Relaxed structures from a DFT study of an adlayer of PF3 on Co/Si-terminated CoSi2(110)

They can include metastable forms and reference structures, such as a clean host or a free molecule. Learned potentials proposed many of the starting structures, and made any amorphous part.

A slab (Co30F3PSi60), relaxed in rev-vdW-DF2 with the first 54 atoms held:
94
Lattice="11.3475 0 0 -3.7825 10.6985 0 0 0 25" pbc="T T F"
Co 0 0 6
Si 6.935 0.446 6
Si 9.456 1.337 6
Co 5.043 1.783 6
Si 0.63 2.229 6
Si 3.152 3.12 6
Co -1.261 3.566 6
Si 5.674 4.012 6
Si 8.195 4.904 6
Co 3.783 5.349 6
Si -0.63 5.795 6
Si 1.891 6.687 6
Co -2.522 7.132 6
Si 4.413 7.578 6
Si 6.935 8.47 6
Co 2.522 8.915 6
Si -1.891 9.361 6
Si 0.63 10.253 6
Si 1.261 0.446 7.891
Co 8.195 0.892 7.891
Si 3.783 1.337 7.891
Si 6.304 2.229 7.891
Co 1.891 2.675 7.891
Si 8.826 3.12 7.891
Si 0 4.012 7.891
Co 6.935 4.458 7.891
Si 2.522 4.904 7.891
Si 5.043 5.795 7.891
Co 0.63 6.241 7.891
Si 7.565 6.687 7.891
Si -1.261 7.578 7.891
Co 5.674 8.024 7.891
Si 1.261 8.47 7.891
Si 3.782 9.361 7.891
Co -0.63 9.807 7.891
Si 6.304 10.253 7.891
Co 0 0 9.783
Si 6.935 0.446 9.783
Si 9.456 1.337 9.783
Co 5.043 1.783 9.783
Si 0.63 2.229 9.783
Si 3.152 3.12 9.783
Co -1.261 3.566 9.783
Si 5.674 4.012 9.783
Si 8.195 4.904 9.783
Co 3.783 5.349 9.783
Si -0.63 5.795 9.783
Si 1.891 6.687 9.783
Co -2.522 7.132 9.783
Si 4.413 7.578 9.783
Si 6.935 8.47 9.783
Co 2.522 8.915 9.783
Si -1.891 9.361 9.783
Si 0.63 10.253 9.783
Co 1.906 2.686 11.643
Co 0.603 6.25 11.607
Co 5.696 8.022 11.615
Co -0.624 9.78 11.621
Si 1.274 0.442 11.678
Co 8.179 0.881 11.691
Si 3.787 1.315 11.688
Si 6.29 2.246 11.689
Si 8.824 3.123 11.674
Si -0.01 4.016 11.684
Co 6.93 4.48 11.656
Si 2.512 4.936 11.699
Si 5.02 5.812 11.711
Si 7.597 6.707 11.743
Si 1.278 8.457 11.711
Si 3.784 9.325 11.698
Si 6.326 10.249 11.686
Si -1.304 7.564 11.755
Si 6.842 0.377 13.489
Si 9.537 1.356 13.476
Co 5.027 1.78 13.544
Si 0.638 2.233 13.52
Si 3.16 3.168 13.526
Co -1.264 3.578 13.545
Si 5.632 4.024 13.546
Si 8.2 4.881 13.521
Co -3.744 10.689 13.546
Co 3.749 5.425 13.576
Si -0.579 5.809 13.573
Si 1.754 6.625 13.599
Si 4.528 7.635 13.593
Si 6.887 8.484 13.559
Co 2.54 8.834 13.576
Si -1.821 9.388 13.563
Si 0.603 10.212 13.586
Co 8.809 7.133 13.742
P 8.643 7.07 15.826
F 7.296 6.571 16.489
F -1.725 6.162 16.673
F -2.547 8.395 16.675

A slab (Co30F3PSi60), relaxed in rev-vdW-DF2 with the first 54 atoms held:
94
Lattice="11.3475 0 0 -3.7825 10.6985 0 0 0 25" pbc="T T F"
Co 0 0 6
Si 6.935 0.446 6
Si 9.456 1.337 6
Co 5.043 1.783 6
Si 0.63 2.229 6
Si 3.152 3.12 6
Co -1.261 3.566 6
Si 5.674 4.012 6
Si 8.195 4.904 6
Co 3.783 5.349 6
Si -0.63 5.795 6
Si 1.891 6.687 6
Co -2.522 7.132 6
Si 4.413 7.578 6
Si 6.935 8.47 6
Co 2.522 8.915 6
Si -1.891 9.361 6
Si 0.63 10.253 6
Si 1.261 0.446 7.891
Co 8.195 0.892 7.891
Si 3.783 1.337 7.891
Si 6.304 2.229 7.891
Co 1.891 2.675 7.891
Si 8.826 3.12 7.891
Si 0 4.012 7.891
Co 6.935 4.458 7.891
Si 2.522 4.904 7.891
Si 5.043 5.795 7.891
Co 0.63 6.241 7.891
Si 7.565 6.687 7.891
Si -1.261 7.578 7.891
Co 5.674 8.024 7.891
Si 1.261 8.47 7.891
Si 3.782 9.361 7.891
Co -0.63 9.807 7.891
Si 6.304 10.253 7.891
Co 0 0 9.783
Si 6.935 0.446 9.783
Si 9.456 1.337 9.783
Co 5.043 1.783 9.783
Si 0.63 2.229 9.783
Si 3.152 3.12 9.783
Co -1.261 3.566 9.783
Si 5.674 4.012 9.783
Si 8.195 4.904 9.783
Co 3.783 5.349 9.783
Si -0.63 5.795 9.783
Si 1.891 6.687 9.783
Co -2.522 7.132 9.783
Si 4.413 7.578 9.783
Si 6.935 8.47 9.783
Co 2.522 8.915 9.783
Si -1.891 9.361 9.783
Si 0.63 10.253 9.783
Co 8.168 0.9 11.607
Co 1.913 2.673 11.615
Co 6.941 4.431 11.622
Co 5.689 8.035 11.645
Si 1.238 0.463 11.711
Si 3.815 1.357 11.743
Si 8.843 3.108 11.711
Si 0.002 3.976 11.698
Si 2.543 4.901 11.685
Si 5.056 5.792 11.678
Co 0.614 6.231 11.689
Si 7.57 6.664 11.688
Si -1.276 7.595 11.689
Si 1.259 8.472 11.674
Si 3.772 9.365 11.684
Co -0.635 9.828 11.654
Si 6.295 10.286 11.698
Si 6.261 2.214 11.755
Co 3.82 5.34 13.546
Si -0.72 5.728 13.49
Si 1.97 6.706 13.478
Co 8.809 7.129 13.544
Si 4.418 7.582 13.518
Si 6.945 8.518 13.524
Co 2.518 8.928 13.545
Si -1.931 9.374 13.547
Si 0.632 10.229 13.522
Co 11.314 0.077 13.576
Si 6.987 0.46 13.574
Si 9.318 1.276 13.599
Si 0.746 2.285 13.593
Si 3.105 3.136 13.557
Co 10.106 3.484 13.577
Si 5.742 4.037 13.561
Si 8.171 4.863 13.584
Co 5.026 1.783 13.742
P 4.852 1.716 15.826
F 3.494 1.236 16.481
F 5.812 0.788 16.674
F 5.028 3.034 16.681

A slab (Co30F3PSi60), relaxed in rev-vdW-DF2 with the first 54 atoms held:
94
Lattice="11.3475 0 0 -3.7825 10.6985 0 0 0 25" pbc="T T F"
Co 0 0 6
Si 6.935 0.446 6
Si 9.456 1.337 6
Co 5.043 1.783 6
Si 0.63 2.229 6
Si 3.152 3.12 6
Co -1.261 3.566 6
Si 5.674 4.012 6
Si 8.195 4.904 6
Co 3.783 5.349 6
Si -0.63 5.795 6
Si 1.891 6.687 6
Co -2.522 7.132 6
Si 4.413 7.578 6
Si 6.935 8.47 6
Co 2.522 8.915 6
Si -1.891 9.361 6
Si 0.63 10.253 6
Si 1.261 0.446 7.891
Co 8.195 0.892 7.891
Si 3.783 1.337 7.891
Si 6.304 2.229 7.891
Co 1.891 2.675 7.891
Si 8.826 3.12 7.891
Si 0 4.012 7.891
Co 6.935 4.458 7.891
Si 2.522 4.904 7.891
Si 5.043 5.795 7.891
Co 0.63 6.241 7.891
Si 7.565 6.687 7.891
Si -1.261 7.578 7.891
Co 5.674 8.024 7.891
Si 1.261 8.47 7.891
Si 3.782 9.361 7.891
Co -0.63 9.807 7.891
Si 6.304 10.253 7.891
Co 0 0 9.783
Si 6.935 0.446 9.783
Si 9.456 1.337 9.783
Co 5.043 1.783 9.783
Si 0.63 2.229 9.783
Si 3.152 3.12 9.783
Co -1.261 3.566 9.783
Si 5.674 4.012 9.783
Si 8.195 4.904 9.783
Co 3.783 5.349 9.783
Si -0.63 5.795 9.783
Si 1.891 6.687 9.783
Co -2.522 7.132 9.783
Si 4.413 7.578 9.783
Si 6.935 8.47 9.783
Co 2.522 8.915 9.783
Si -1.891 9.361 9.783
Si 0.63 10.253 9.783
Co 8.174 0.894 11.616
Co 1.919 2.665 11.606
Co 0.616 6.23 11.639
Co -0.637 9.834 11.619
Si 1.244 0.457 11.711
Si 6.273 2.207 11.742
Si 8.85 3.103 11.71
Si 0.01 3.981 11.699
Co 6.939 4.436 11.662
Si 2.53 4.899 11.683
Si 5.044 5.794 11.674
Si 7.579 6.671 11.689
Si -1.265 7.6 11.688
Co 5.689 8.034 11.692
Si 1.248 8.473 11.679
Si 3.761 9.365 11.686
Si 6.302 10.288 11.698
Si 3.825 1.351 11.754
Si 5.657 4.031 13.514
Si 8.246 4.896 13.539
Co 3.781 5.337 13.544
Si -0.63 5.752 13.53
Si 1.878 6.683 13.523
Co -2.503 7.136 13.544
Si 4.329 7.558 13.476
Si 7.029 8.536 13.489
Co 2.483 8.926 13.546
Co -0.017 0.079 13.576
Si 6.984 0.43 13.558
Si 9.346 1.283 13.592
Si 0.767 2.289 13.598
Si 3.098 3.105 13.573
Co -1.226 3.494 13.576
Si -1.86 9.403 13.587
Si 0.557 10.225 13.565
Co 5.06 1.78 13.741
P 5.235 1.837 15.824
F 6.564 2.393 16.481
F 5.144 0.502 16.667
F 4.221 2.696 16.683

A slab (Co30F3PSi60), relaxed in rev-vdW-DF2 with the first 54 atoms held:
94
Lattice="11.3475 0 0 -3.7825 10.6985 0 0 0 25" pbc="T T F"
Co 0 0 6
Si 6.935 0.446 6
Si 9.456 1.337 6
Co 5.043 1.783 6
Si 0.63 2.229 6
Si 3.152 3.12 6
Co -1.261 3.566 6
Si 5.674 4.012 6
Si 8.195 4.904 6
Co 3.783 5.349 6
Si -0.63 5.795 6
Si 1.891 6.687 6
Co -2.522 7.132 6
Si 4.413 7.578 6
Si 6.935 8.47 6
Co 2.522 8.915 6
Si -1.891 9.361 6
Si 0.63 10.253 6
Si 1.261 0.446 7.891
Co 8.195 0.892 7.891
Si 3.783 1.337 7.891
Si 6.304 2.229 7.891
Co 1.891 2.675 7.891
Si 8.826 3.12 7.891
Si 0 4.012 7.891
Co 6.935 4.458 7.891
Si 2.522 4.904 7.891
Si 5.043 5.795 7.891
Co 0.63 6.241 7.891
Si 7.565 6.687 7.891
Si -1.261 7.578 7.891
Co 5.674 8.024 7.891
Si 1.261 8.47 7.891
Si 3.782 9.361 7.891
Co -0.63 9.807 7.891
Si 6.304 10.253 7.891
Co 0 0 9.783
Si 6.935 0.446 9.783
Si 9.456 1.337 9.783
Co 5.043 1.783 9.783
Si 0.63 2.229 9.783
Si 3.152 3.12 9.783
Co -1.261 3.566 9.783
Si 5.674 4.012 9.783
Si 8.195 4.904 9.783
Co 3.783 5.349 9.783
Si -0.63 5.795 9.783
Si 1.891 6.687 9.783
Co -2.522 7.132 9.783
Si 4.413 7.578 9.783
Si 6.935 8.47 9.783
Co 2.522 8.915 9.783
Si -1.891 9.361 9.783
Si 0.63 10.253 9.783
Co 8.188 0.919 11.619
Co 1.869 2.676 11.613
Co 6.962 4.449 11.604
Co 5.659 8.012 11.639
Si 1.238 0.449 11.686
Si 3.78 1.374 11.698
Si 6.287 2.242 11.712
Si -0.031 3.989 11.742
Si 2.546 4.885 11.71
Si 5.054 5.763 11.699
Co 0.635 6.22 11.665
Si 7.574 6.683 11.683
Si -1.26 7.577 11.674
Si 1.275 8.454 11.688
Si 3.78 9.383 11.687
Co -0.613 9.818 11.695
Si 6.291 10.255 11.678
Si 8.868 3.134 11.755
Co 11.307 0.009 13.546
Si -0.651 5.812 13.513
Si 1.95 6.679 13.538
Co 8.824 7.121 13.544
Si 4.415 7.533 13.532
Si 6.919 8.465 13.523
Co 2.542 8.921 13.542
Si -1.978 9.34 13.473
Si 0.729 10.323 13.489
Si 6.965 0.49 13.588
Si 9.382 1.309 13.563
Co 5.025 1.868 13.576
Si 0.68 2.213 13.559
Si 3.035 3.064 13.594
Si 5.819 4.074 13.602
Si 8.142 4.888 13.575
Co 3.82 5.271 13.576
Co -1.244 3.562 13.741
P -1.071 3.62 15.824
F 0.264 4.159 16.482
F 10.166 2.287 16.668
F 9.274 4.493 16.68

A slab (Co30F6P2Si60), relaxed in rev-vdW-DF2 with the first 54 atoms held:
98
Lattice="11.3475 0 0 -3.7825 10.6985 0 0 0 25" pbc="T T F"
Co 0 0 6
Si 6.935 0.446 6
Si 9.456 1.337 6
Co 5.043 1.783 6
Si 0.63 2.229 6
Si 3.152 3.12 6
Co -1.261 3.566 6
Si 5.674 4.012 6
Si 8.195 4.904 6
Co 3.783 5.349 6
Si -0.63 5.795 6
Si 1.891 6.687 6
Co -2.522 7.132 6
Si 4.413 7.578 6
Si 6.935 8.47 6
Co 2.522 8.915 6
Si -1.891 9.361 6
Si 0.63 10.253 6
Si 1.261 0.446 7.891
Co 8.195 0.892 7.891
Si 3.783 1.337 7.891
Si 6.304 2.229 7.891
Co 1.891 2.675 7.891
Si 8.826 3.12 7.891
Si 0 4.012 7.891
Co 6.935 4.458 7.891
Si 2.522 4.904 7.891
Si 5.043 5.795 7.891
Co 0.63 6.241 7.891
Si 7.565 6.687 7.891
Si -1.261 7.578 7.891
Co 5.674 8.024 7.891
Si 1.261 8.47 7.891
Si 3.782 9.361 7.891
Co -0.63 9.807 7.891
Si 6.304 10.253 7.891
Co 0 0 9.783
Si 6.935 0.446 9.783
Si 9.456 1.337 9.783
Co 5.043 1.783 9.783
Si 0.63 2.229 9.783
Si 3.152 3.12 9.783
Co -1.261 3.566 9.783
Si 5.674 4.012 9.783
Si 8.195 4.904 9.783
Co 3.783 5.349 9.783
Si -0.63 5.795 9.783
Si 1.891 6.687 9.783
Co -2.522 7.132 9.783
Si 4.413 7.578 9.783
Si 6.935 8.47 9.783
Co 2.522 8.915 9.783
Si -1.891 9.361 9.783
Si 0.63 10.253 9.783
Co 1.916 2.664 11.635
Co 6.935 4.465 11.617
Co 0.607 6.247 11.64
Co -0.63 9.815 11.612
Si 1.252 0.44 11.695
Co 8.171 0.898 11.659
Si 3.824 1.334 11.749
Si 6.269 2.247 11.736
Si 8.83 3.133 11.696
Si 0.001 3.994 11.681
Si 2.524 4.912 11.684
Si 5.032 5.786 11.696
Si 7.61 6.681 11.748
Si -1.292 7.594 11.736
Co 5.699 8.014 11.651
Si 1.262 8.479 11.695
Si 3.782 9.341 11.68
Si 6.308 10.262 11.683
Si 6.917 0.412 13.502
Si 9.478 1.329 13.518
Si 0.647 2.249 13.541
Si 3.118 3.121 13.54
Si -0.611 5.773 13.517
Si 1.882 6.663 13.534
Si 4.402 7.585 13.526
Si 6.931 8.479 13.527
Co -1.26 3.569 13.558
Si 5.735 4.067 13.577
Si 8.134 4.87 13.585
Co 3.779 5.341 13.56
Co 2.513 8.91 13.556
Si -1.823 9.417 13.578
Si 0.559 10.217 13.588
Co -3.778 10.696 13.559
Co 5.055 1.796 13.732
Co -2.498 7.142 13.731
P 5.234 1.859 15.815
P -2.307 7.202 15.814
F 6.63 2.219 16.467
F -0.929 7.629 16.462
F 4.946 0.563 16.674
F 4.355 2.868 16.655
F 8.821 5.889 16.667
F 8.115 8.162 16.663

A slab (Co30F6P2Si60), relaxed in rev-vdW-DF2 with the first 54 atoms held:
98
Lattice="11.3475 0 0 -3.7825 10.6985 0 0 0 25" pbc="T T F"
Co 0 0 6
Si 6.935 0.446 6
Si 9.456 1.337 6
Co 5.043 1.783 6
Si 0.63 2.229 6
Si 3.152 3.12 6
Co -1.261 3.566 6
Si 5.674 4.012 6
Si 8.195 4.904 6
Co 3.783 5.349 6
Si -0.63 5.795 6
Si 1.891 6.687 6
Co -2.522 7.132 6
Si 4.413 7.578 6
Si 6.935 8.47 6
Co 2.522 8.915 6
Si -1.891 9.361 6
Si 0.63 10.253 6
Si 1.261 0.446 7.891
Co 8.195 0.892 7.891
Si 3.783 1.337 7.891
Si 6.304 2.229 7.891
Co 1.891 2.675 7.891
Si 8.826 3.12 7.891
Si 0 4.012 7.891
Co 6.935 4.458 7.891
Si 2.522 4.904 7.891
Si 5.043 5.795 7.891
Co 0.63 6.241 7.891
Si 7.565 6.687 7.891
Si -1.261 7.578 7.891
Co 5.674 8.024 7.891
Si 1.261 8.47 7.891
Si 3.782 9.361 7.891
Co -0.63 9.807 7.891
Si 6.304 10.253 7.891
Co 0 0 9.783
Si 6.935 0.446 9.783
Si 9.456 1.337 9.783
Co 5.043 1.783 9.783
Si 0.63 2.229 9.783
Si 3.152 3.12 9.783
Co -1.261 3.566 9.783
Si 5.674 4.012 9.783
Si 8.195 4.904 9.783
Co 3.783 5.349 9.783
Si -0.63 5.795 9.783
Si 1.891 6.687 9.783
Co -2.522 7.132 9.783
Si 4.413 7.578 9.783
Si 6.935 8.47 9.783
Co 2.522 8.915 9.783
Si -1.891 9.361 9.783
Si 0.63 10.253 9.783
Co 1.891 2.675 11.647
Co 0.613 6.273 11.611
Co 5.678 8.019 11.614
Co -0.609 9.776 11.611
Si 1.272 0.424 11.682
Co 8.179 0.868 11.67
Si 3.79 1.318 11.68
Si 6.294 2.248 11.675
Si 8.832 3.108 11.675
Si -0.009 4.031 11.679
Co 6.949 4.482 11.663
Si 2.51 4.926 11.685
Si 5.023 5.802 11.697
Si 7.596 6.723 11.749
Si 3.764 9.321 11.74
Si 6.322 10.238 11.697
Si -1.301 7.572 11.76
Si 1.308 8.476 11.768
Si 6.886 0.44 13.496
Si 9.501 1.343 13.517
Co 5.038 1.777 13.541
Si 0.612 2.207 13.506
Si 3.162 3.142 13.509
Co -1.264 3.575 13.539
Si 5.637 4.009 13.523
Si 8.219 4.915 13.516
Co -3.762 10.664 13.55
Co 3.758 5.38 13.554
Si -0.561 5.795 13.575
Si 1.8 6.633 13.589
Si 4.51 7.586 13.589
Si 6.847 8.443 13.599
Si -1.806 9.426 13.576
Si 0.563 10.239 13.586
Co -2.511 7.165 13.746
Co 2.542 8.89 13.745
P -2.34 7.234 15.832
P 2.703 8.946 15.833
F -0.952 7.611 16.494
F 3.994 9.574 16.496
F 8.73 5.932 16.686
F 2.683 7.603 16.665
F 8.114 8.232 16.67
F 1.637 9.741 16.686

A slab (Co30F6P2Si60), relaxed in rev-vdW-DF2 with the first 54 atoms held:
98
Lattice="11.3475 0 0 -3.7825 10.6985 0 0 0 25" pbc="T T F"
Co 0 0 6
Si 6.935 0.446 6
Si 9.456 1.337 6
Co 5.043 1.783 6
Si 0.63 2.229 6
Si 3.152 3.12 6
Co -1.261 3.566 6
Si 5.674 4.012 6
Si 8.195 4.904 6
Co 3.783 5.349 6
Si -0.63 5.795 6
Si 1.891 6.687 6
Co -2.522 7.132 6
Si 4.413 7.578 6
Si 6.935 8.47 6
Co 2.522 8.915 6
Si -1.891 9.361 6
Si 0.63 10.253 6
Si 1.261 0.446 7.891
Co 8.195 0.892 7.891
Si 3.783 1.337 7.891
Si 6.304 2.229 7.891
Co 1.891 2.675 7.891
Si 8.826 3.12 7.891
Si 0 4.012 7.891
Co 6.935 4.458 7.891
Si 2.522 4.904 7.891
Si 5.043 5.795 7.891
Co 0.63 6.241 7.891
Si 7.565 6.687 7.891
Si -1.261 7.578 7.891
Co 5.674 8.024 7.891
Si 1.261 8.47 7.891
Si 3.782 9.361 7.891
Co -0.63 9.807 7.891
Si 6.304 10.253 7.891
Co 0 0 9.783
Si 6.935 0.446 9.783
Si 9.456 1.337 9.783
Co 5.043 1.783 9.783
Si 0.63 2.229 9.783
Si 3.152 3.12 9.783
Co -1.261 3.566 9.783
Si 5.674 4.012 9.783
Si 8.195 4.904 9.783
Co 3.783 5.349 9.783
Si -0.63 5.795 9.783
Si 1.891 6.687 9.783
Co -2.522 7.132 9.783
Si 4.413 7.578 9.783
Si 6.935 8.47 9.783
Co 2.522 8.915 9.783
Si -1.891 9.361 9.783
Si 0.63 10.253 9.783
Co 8.173 0.897 11.629
Co 6.935 4.464 11.608
Co 5.697 8.016 11.628
Co -0.63 9.815 11.619
Si 1.248 0.433 11.696
Si 3.83 1.329 11.746
Si 6.276 2.241 11.739
Co 1.918 2.664 11.664
Si 8.825 3.125 11.694
Si -0.001 3.991 11.678
Si 2.525 4.914 11.68
Si 5.037 5.793 11.694
Co 0.604 6.247 11.673
Si 7.601 6.684 11.749
Si -1.299 7.599 11.734
Si 1.264 8.486 11.695
Si 3.784 9.347 11.683
Si 6.304 10.261 11.686
Si 6.98 0.433 13.533
Si 9.427 1.303 13.55
Si 0.599 2.225 13.513
Si 3.175 3.139 13.514
Si -0.675 5.753 13.487
Si 1.936 6.692 13.505
Si 4.44 7.607 13.55
Si 6.884 8.464 13.548
Co 10.072 3.556 13.556
Si 5.746 4.068 13.579
Si 8.118 4.867 13.59
Co 3.793 5.351 13.557
Co 2.524 8.927 13.555
Si -1.835 9.418 13.574
Si 0.571 10.221 13.585
Co 7.556 10.686 13.561
Co 5.071 1.789 13.73
Co -2.515 7.147 13.729
P 5.254 1.842 15.814
P -2.325 7.218 15.81
F 6.609 2.326 16.469
F -0.926 7.588 16.452
F 5.091 0.515 16.658
F 4.281 2.753 16.665
F 8.746 5.924 16.676
F 8.144 8.227 16.652

A slab (Co30F6P2Si60), relaxed in rev-vdW-DF2 with the first 54 atoms held:
98
Lattice="11.3475 0 0 -3.7825 10.6985 0 0 0 25" pbc="T T F"
Co 0 0 6
Si 6.935 0.446 6
Si 9.456 1.337 6
Co 5.043 1.783 6
Si 0.63 2.229 6
Si 3.152 3.12 6
Co -1.261 3.566 6
Si 5.674 4.012 6
Si 8.195 4.904 6
Co 3.783 5.349 6
Si -0.63 5.795 6
Si 1.891 6.687 6
Co -2.522 7.132 6
Si 4.413 7.578 6
Si 6.935 8.47 6
Co 2.522 8.915 6
Si -1.891 9.361 6
Si 0.63 10.253 6
Si 1.261 0.446 7.891
Co 8.195 0.892 7.891
Si 3.783 1.337 7.891
Si 6.304 2.229 7.891
Co 1.891 2.675 7.891
Si 8.826 3.12 7.891
Si 0 4.012 7.891
Co 6.935 4.458 7.891
Si 2.522 4.904 7.891
Si 5.043 5.795 7.891
Co 0.63 6.241 7.891
Si 7.565 6.687 7.891
Si -1.261 7.578 7.891
Co 5.674 8.024 7.891
Si 1.261 8.47 7.891
Si 3.782 9.361 7.891
Co -0.63 9.807 7.891
Si 6.304 10.253 7.891
Co 0 0 9.783
Si 6.935 0.446 9.783
Si 9.456 1.337 9.783
Co 5.043 1.783 9.783
Si 0.63 2.229 9.783
Si 3.152 3.12 9.783
Co -1.261 3.566 9.783
Si 5.674 4.012 9.783
Si 8.195 4.904 9.783
Co 3.783 5.349 9.783
Si -0.63 5.795 9.783
Si 1.891 6.687 9.783
Co -2.522 7.132 9.783
Si 4.413 7.578 9.783
Si 6.935 8.47 9.783
Co 2.522 8.915 9.783
Si -1.891 9.361 9.783
Si 0.63 10.253 9.783
Co 8.195 0.892 11.639
Co 6.913 4.495 11.61
Co 0.63 6.241 11.613
Co 5.695 7.986 11.61
Si 1.249 0.46 11.674
Si 3.795 1.323 11.674
Si 6.299 2.252 11.679
Co 1.906 2.696 11.677
Si 8.809 3.144 11.684
Si -0.021 4.022 11.696
Si 2.542 4.94 11.739
Si -1.281 7.542 11.739
Si 1.282 8.46 11.696
Si 3.799 9.338 11.684
Co -0.645 9.786 11.677
Si 6.309 10.23 11.679
Si 4.993 5.787 11.769
Si 7.615 6.695 11.769
Si 6.937 0.426 13.515
Si 9.453 1.357 13.515
Co 5.057 1.794 13.54
Si 0.568 2.216 13.509
Si 3.209 3.126 13.493
Si -1.948 9.356 13.493
Si 0.692 10.265 13.509
Co 7.552 10.687 13.54
Co 10.056 3.599 13.55
Si 5.745 4.032 13.588
Si 8.099 4.855 13.59
Si -0.536 5.802 13.587
Si 1.797 6.679 13.587
Si 4.509 7.627 13.59
Si 6.863 8.449 13.588
Co 2.552 8.883 13.55
Co 3.76 5.372 13.746
Co -2.499 7.11 13.746
P 3.582 5.315 15.831
P -2.32 7.167 15.831
F 2.29 4.679 16.486
F -1.028 7.802 16.485
F 4.647 4.526 16.692
F 9.019 5.825 16.665
F 3.59 6.657 16.665
F 7.963 7.958 16.692

A slab (Co30F9P3Si60), relaxed in rev-vdW-DF2 with the first 54 atoms held:
102
Lattice="11.3475 0 0 -3.7825 10.6985 0 0 0 25" pbc="T T F"
Co 0 0 6
Si 6.935 0.446 6
Si 9.456 1.337 6
Co 5.043 1.783 6
Si 0.63 2.229 6
Si 3.152 3.12 6
Co -1.261 3.566 6
Si 5.674 4.012 6
Si 8.195 4.904 6
Co 3.783 5.349 6
Si -0.63 5.795 6
Si 1.891 6.687 6
Co -2.522 7.132 6
Si 4.413 7.578 6
Si 6.935 8.47 6
Co 2.522 8.915 6
Si -1.891 9.361 6
Si 0.63 10.253 6
Si 1.261 0.446 7.891
Co 8.195 0.892 7.891
Si 3.783 1.337 7.891
Si 6.304 2.229 7.891
Co 1.891 2.675 7.891
Si 8.826 3.12 7.891
Si 0 4.012 7.891
Co 6.935 4.458 7.891
Si 2.522 4.904 7.891
Si 5.043 5.795 7.891
Co 0.63 6.241 7.891
Si 7.565 6.687 7.891
Si -1.261 7.578 7.891
Co 5.674 8.024 7.891
Si 1.261 8.47 7.891
Si 3.782 9.361 7.891
Co -0.63 9.807 7.891
Si 6.304 10.253 7.891
Co 0 0 9.783
Si 6.935 0.446 9.783
Si 9.456 1.337 9.783
Co 5.043 1.783 9.783
Si 0.63 2.229 9.783
Si 3.152 3.12 9.783
Co -1.261 3.566 9.783
Si 5.674 4.012 9.783
Si 8.195 4.904 9.783
Co 3.783 5.349 9.783
Si -0.63 5.795 9.783
Si 1.891 6.687 9.783
Co -2.522 7.132 9.783
Si 4.413 7.578 9.783
Si 6.935 8.47 9.783
Co 2.522 8.915 9.783
Si -1.891 9.361 9.783
Si 0.63 10.253 9.783
Co 8.205 0.86 11.622
Co 6.938 4.475 11.646
Co 0.622 6.276 11.622
Co 5.676 8.044 11.614
Co -0.628 9.781 11.613
Si 1.246 0.412 11.732
Si 3.797 1.313 11.697
Si 6.308 2.225 11.679
Co 1.886 2.656 11.652
Si 8.833 3.103 11.664
Si -0.008 4.033 11.664
Si 2.514 4.91 11.68
Si 5.028 5.815 11.696
Si 7.583 6.717 11.735
Si -1.31 7.568 11.755
Si 1.301 8.494 11.769
Si 3.752 9.338 11.761
Si 6.352 10.26 11.756
Co 5.056 1.76 13.545
Si 0.613 2.247 13.499
Si 3.171 3.132 13.527
Co 10.085 3.568 13.52
Si 5.659 4.003 13.531
Si 8.196 4.882 13.509
Co 3.766 5.372 13.545
Si 6.987 0.49 13.556
Si 9.407 1.342 13.558
Si -0.581 5.79 13.556
Si 1.831 6.655 13.57
Si 4.507 7.589 13.599
Si 6.846 8.443 13.589
Si -1.802 9.383 13.584
Si 0.542 10.227 13.607
Co 8.807 7.144 13.745
Co -3.76 10.684 13.741
Co 2.538 8.921 13.753
P 0.095 0.203 15.823
P 8.78 6.928 15.827
P 2.701 8.981 15.841
F 1.488 0.397 16.541
F 10.692 1.404 16.524
F -1.875 5.68 16.508
F 4.032 9.517 16.506
F 7.404 6.824 16.592
F 2.581 7.646 16.678
F -1.897 8.039 16.73
F 7.101 9.75 16.748
F 1.692 9.855 16.687
